Relaxed surfaces of Hf2AlC (P63/mmc)

Miller indices refer to the conventional cell with roughly a = 3.3 Å, c = 14.4 Å. A slab's termination, or an adsorbate's site, needn't be the most stable one. Unless it was free, the lattice is the bulk crystal's, which may come from another functional.

A (0001) slab with H added as an adsorbate (Al8C8HHf16), relaxed in RPBE with the first 16 atoms held:
33
Lattice="6.5927 0 0 -3.2963 5.7094 0 0 0 27.1201" pbc="T T F"
Al 0 1.903 6.297
Al 3.296 1.903 6.297
Al -1.648 4.758 6.297
Al 1.648 4.758 6.297
Hf 1.648 0.952 8.593
Hf 4.945 0.952 8.593
Hf 0 3.806 8.593
Hf 3.296 3.806 8.593
C 0 0 9.871
C 3.296 0 9.871
C -1.648 2.855 9.871
C 1.648 2.855 9.871
Hf 0 1.903 11.127
Hf 3.296 1.903 11.127
Hf -1.648 4.758 11.127
Hf 1.648 4.758 11.127
Al 1.649 0.966 13.492
Al 4.947 0.953 13.493
Al 0.013 3.8 13.492
Al 3.286 3.8 13.492
Hf 0.008 1.908 15.842
Hf 3.296 1.907 15.841
Hf -1.645 4.76 15.835
Hf 1.651 4.755 15.841
C 0.006 0.001 17.109
C 3.298 0.001 17.109
C -1.645 2.859 17.109
C 1.652 2.857 17.105
Hf 4.948 0.954 18.343
Hf 1.652 0.952 18.359
Hf 0.002 3.809 18.359
Hf 3.3 3.809 18.358
H -1.647 4.759 19.342

A (0001) slab with H added as an adsorbate (Al8C8HHf16), relaxed in RPBE with the first 16 atoms held:
33
Lattice="6.5927 0 0 -3.2963 5.7094 0 0 0 27.1201" pbc="T T F"
Al 0 1.903 6.297
Al 3.296 1.903 6.297
Al -1.648 4.758 6.297
Al 1.648 4.758 6.297
Hf 1.648 0.952 8.593
Hf 4.945 0.952 8.593
Hf 0 3.806 8.593
Hf 3.296 3.806 8.593
C 0 0 9.871
C 3.296 0 9.871
C -1.648 2.855 9.871
C 1.648 2.855 9.871
Hf 0 1.903 11.127
Hf 3.296 1.903 11.127
Hf -1.648 4.758 11.127
Hf 1.648 4.758 11.127
Al 1.67 0.964 13.492
Al 4.923 0.964 13.492
Al 0 3.806 13.481
Al 3.296 3.781 13.492
Hf 0 1.909 15.839
Hf -1.643 4.755 15.839
Hf 1.643 4.755 15.839
Hf 3.296 1.903 15.862
C 0 0 17.033
C 3.296 0.007 17.123
C 1.654 2.851 17.123
C 4.939 2.851 17.123
Hf 1.605 0.927 18.373
Hf 4.988 0.927 18.373
Hf 0 3.806 18.36
Hf 3.296 3.856 18.373
H 0 0 19.552
